Relaxed crystal structures

MgAl6O10 (Cm), relaxed in r2SCAN:
{"group": "Cm", "cell": {"a": 9.772, "b": 5.668, "c": 23.122, "beta": 98.43}, "sites": [["Mg", "2a", 0.0014, 0, 0], ["Mg", "2a", 0.0565, 0, 0.1552], ["Mg", "2a", 0.4064, 0, 0.2056], ["Mg", "2a", 0.6505, 0, 0.9487], ["Al", "2a", 0.1205, 0, 0.8731], ["Al", "2a", 0.1471, 0, 0.3892], ["Al", "2a", 0.1929, 0, 0.6063], ["Al", "2a", 0.2476, 0, 0.7504], ["Al", "2a", 0.3262, 0, 0.9753], ["Al", "2a", 0.4649, 0, 0.3614], ["Al", "2a", 0.5103, 0, 0.578], ["Al", "2a", 0.5286, 0, 0.0781], ["Al", "2a", 0.6003, 0, 0.8072], ["Al", "2a", 0.7314, 0, 0.1799], ["Al", "2a", 0.7262, 0, 0.6832], ["Al", "2a", 0.8044, 0, 0.4115], ["Al", "2a", 0.8566, 0, 0.5557], ["Al", "2a", 0.9334, 0, 0.2834], ["Al", "4b", 0.0799, 0.2503, 0.484], ["Al", "4b", 0.1841, 0.2521, 0.283], ["Al", "4b", 0.2792, 0.2495, 0.0781], ["Al", "4b", 0.3751, 0.2547, 0.8732], ["Al", "4b", 0.4724, 0.2554, 0.6842], ["O", "2a", 0.0705, 0, 0.7211], ["O", "2a", 0.088, 0, 0.2428], ["O", "2a", 0.1643, 0, 0.5293], ["O", "2a", 0.196, 0, 0.0321], ["O", "2a", 0.2768, 0, 0.3326], ["O", "2a", 0.2748, 0, 0.8282], ["O", "2a", 0.3776, 0, 0.1225], ["O", "2a", 0.3814, 0, 0.6306], ["O", "2a", 0.4546, 0, 0.924], ["O", "2a", 0.494, 0, 0.4364], ["O", "2a", 0.5704, 0, 0.7256], ["O", "2a", 0.6024, 0, 0.2367], ["O", "2a", 0.6694, 0, 0.5311], ["O", "2a", 0.6815, 0, 0.0366], ["O", "2a", 0.7765, 0, 0.8329], ["O", "2a", 0.7836, 0, 0.3305], ["O", "2a", 0.8623, 0, 0.1289], ["O", "2a", 0.8739, 0, 0.6348], ["O", "2a", 0.972, 0, 0.9168], ["O", "2a", 0.9913, 0, 0.4322], ["O", "4b", 0.026, 0.2492, 0.8327], ["O", "4b", 0.0377, 0.2356, 0.3307], ["O", "4b", 0.1152, 0.2722, 0.6317], ["O", "4b", 0.1391, 0.2776, 0.1289], ["O", "4b", 0.2163, 0.2502, 0.4307], ["O", "4b", 0.2349, 0.219, 0.9241], ["O", "4b", 0.3254, 0.2776, 0.2368], ["O", "4b", 0.3197, 0.2502, 0.7209], ["O", "4b", 0.4214, 0.2247, 0.032], ["O", "4b", 0.4408, 0.2498, 0.5326]]}

MgBeAl4Si2N8 (Pm), relaxed in r2SCAN:
{"group": "Pm", "cell": {"a": 5.262, "b": 6.181, "c": 4.895, "beta": 90.01}, "sites": [["Al", "2c", 0.3324, 0.2575, 0], ["Al", "2c", 0.6724, 0.2551, 0.504], ["Mg", "1a", 0.8409, 0, 0.9949], ["Be", "1b", 0.1565, 0.5, 0.5066], ["Si", "1a", 0.1778, 0, 0.5072], ["Si", "1b", 0.8358, 0.5, 0.0035], ["N", "1a", 0.8545, 0, 0.4207], ["N", "1b", 0.1459, 0.5, 0.8746], ["N", "1a", 0.206, 0, 0.8608], ["N", "1b", 0.8435, 0.5, 0.3638], ["N", "2c", 0.3253, 0.2422, 0.3886], ["N", "2c", 0.6688, 0.2785, 0.8871]]}

MgBeAl3BO8 (Pmn21), relaxed in r2SCAN:
{"group": "Pmn2_1", "cell": {"a": 5.56, "b": 9.645, "c": 4.382}, "sites": [["Al", "4b", 0.2524, 0.7444, 0], ["Al", "2a", 0, 0.5205, 0.5191], ["Mg", "2a", 0, 0.0265, 1.0009], ["B", "2a", 0, 0.8325, 0.421], ["Be", "2a", 0, 0.3445, 0.078], ["O", "2a", 0, 0.8261, 0.7518], ["O", "2a", 0, 0.1931, 0.2648], ["O", "4b", 0.213, 0.8931, 0.2749], ["O", "2a", 0, 0.3455, 0.724], ["O", "2a", 0, 0.6823, 0.2667], ["O", "4b", 0.2336, 0.4166, 0.2514]]}

Mg2AlO2N (I4/mmm), relaxed in r2SCAN:
{"group": "I4/mmm", "cell": {"a": 2.907, "c": 12.642}, "sites": [["Al", "2a", 0, 0, 0], ["N", "2b", 0, 0, 0.5], ["Mg", "4e", 0, 0, 0.3343], ["O", "4e", 0, 0, 0.165]]}

MgAlSiN3 (Cc), relaxed in r2SCAN:
{"group": "Cc", "cell": {"a": 9.46, "b": 5.449, "c": 4.903, "beta": 89.93}, "sites": [["Mg", "4a", 0, 0.3302, 0], ["Al", "4a", 0.1698, 0.8358, 0.0153], ["Si", "4a", 0.833, 0.837, 0.0123], ["N", "4a", 0.9933, 0.2928, 0.432], ["N", "4a", 0.1922, 0.839, 0.3969], ["N", "4a", 0.8169, 0.8657, 0.3715]]}

MgBeAl2Si2N6 (P1), relaxed in r2SCAN:
{"group": "P1", "cell": {"a": 5.302, "b": 5.297, "c": 4.842, "alpha": 90.21, "beta": 89.74, "gamma": 120.08}, "sites": [["Mg", "1a", 0, 0.333, 0.995], ["Be", "1a", 0.0054, 0.6599, 0.5211], ["Al", "1a", 0.3306, 0.9864, 0.0075], ["Al", "1a", 0.3385, 0.3251, 0.5076], ["Si", "1a", 0.6766, 0.6621, 0.0014], ["Si", "1a", 0.6681, -0.0098, 0.5069], ["N", "1a", 0.9842, 0.3155, 0.4297], ["N", "1a", 0.3483, 0.9833, 0.3965], ["N", "1a", 0.6754, 0.6796, 0.3695], ["N", "1a", 0.9883, 0.6903, 0.8745], ["N", "1a", 0.3795, 0.3414, 0.895], ["N", "1a", 0.6394, 0.9475, 0.8686]]}

MgBeAl2Si2N6 (P1), relaxed in r2SCAN0:
{"group": "P1", "cell": {"a": 5.278, "b": 5.272, "c": 4.813, "alpha": 90.2, "beta": 89.74, "gamma": 120.07}, "sites": [["Mg", "1a", 0, 0.333, 0.995], ["Be", "1a", 0.0055, 0.6598, 0.5217], ["Al", "1a", 0.3306, 0.9863, 0.008], ["Al", "1a", 0.3385, 0.325, 0.5082], ["Si", "1a", 0.6764, 0.6621, 0.0022], ["Si", "1a", 0.668, 0.9899, 0.5076], ["N", "1a", 0.984, 0.3148, 0.4304], ["N", "1a", 0.3487, 0.9836, 0.3972], ["N", "1a", 0.675, 0.6796, 0.3702], ["N", "1a", 0.9881, 0.6903, 0.8756], ["N", "1a", 0.3796, 0.3414, 0.8959], ["N", "1a", 0.6394, 0.9473, 0.8695]]}

MgBeAl2Si2N6 (Pc), relaxed in r2SCAN:
{"group": "Pn", "cell": {"a": 9.176, "b": 5.285, "c": 4.851, "beta": 89.75}, "sites": [["Mg", "2a", 0, 0.0947, 0.995], ["Be", "2a", 0.5025, 0.5818, 0.0164], ["Al", "2a", 0.1694, 0.5793, 0.0008], ["Al", "2a", 0.6636, 0.0858, 0.0052], ["Si", "2a", 0.8328, 0.5895, -0.0034], ["Si", "2a", 0.3383, 0.0777, 0.0027], ["N", "2a", 0.9939, 0.0882, 0.4258], ["N", "2a", 0.1732, 0.5702, 0.3932], ["N", "2a", 0.8367, 0.6083, 0.3646], ["N", "2a", 0.4913, 0.5408, 0.3718], ["N", "2a", 0.689, 0.0869, 0.3874], ["N", "2a", 0.3194, 0.1048, 0.3627]]}

MgBeAl2Si2N6 (P21), relaxed in r2SCAN:
{"group": "P2_1", "cell": {"a": 6.163, "b": 4.859, "c": 7.992, "beta": 99.98}, "sites": [["Mg", "2a", 0.8007, 0.995, 0.7324], ["Be", "2a", 0.3431, 0.5014, 0.9325], ["Si", "2a", 0.3009, 0.0023, 0.724], ["Si", "2a", 0.8599, 0.5013, 0.9528], ["Al", "2a", 0.027, 0.5032, 0.6173], ["Al", "2a", 0.5247, 0.5038, 0.6152], ["N", "2a", 0.8001, 0.4219, 0.7388], ["N", "2a", 0.3037, 0.3644, 0.7253], ["N", "2a", 0.0507, 0.8884, 0.6092], ["N", "2a", 0.4984, 0.8872, 0.6107], ["N", "2a", 0.3455, 0.8736, 0.9358], ["N", "2a", 0.8758, 0.861, 0.9761]]}

MgBeAl2Si2N6 (P21), relaxed in r2SCAN:
{"group": "P2_1", "cell": {"a": 6.244, "b": 4.846, "c": 8.022, "beta": 98.86}, "sites": [["Mg", "2a", 0.7948, 0.995, 0.7338], ["Be", "2a", 0.3081, 0.5151, 0.916], ["Si", "2a", 0.2934, 0.0041, 0.7199], ["Si", "2a", 0.8606, 0.5038, 0.9552], ["Al", "2a", 0.0231, 0.5067, 0.6159], ["Al", "2a", 0.524, 0.5065, 0.6165], ["N", "2a", 0.7966, 0.4283, 0.7409], ["N", "2a", 0.2967, 0.3678, 0.721], ["N", "2a", 0.047, 0.8929, 0.6074], ["N", "2a", 0.495, 0.8918, 0.6094], ["N", "2a", 0.3243, 0.8672, 0.9245], ["N", "2a", 0.8778, 0.8647, 0.9787]]}

MgBeAl2Si2N6 (Cm), relaxed in r2SCAN:
{"group": "Cm", "cell": {"a": 5.291, "b": 9.159, "c": 4.832, "beta": 90.02}, "sites": [["Mg", "2a", 0, 0, 0], ["Be", "2a", 0.3254, 0, 0.4849], ["Al", "4b", 0.3213, 0.3321, 0.4894], ["Si", "4b", 0.4866, 0.1629, 0.9758], ["N", "2a", 0.0032, 0, 0.5565], ["N", "2a", 0.3795, 0, 0.1126], ["N", "4b", 0.295, 0.3059, 0.0961], ["N", "4b", 0.4846, 0.1613, 0.618]]}
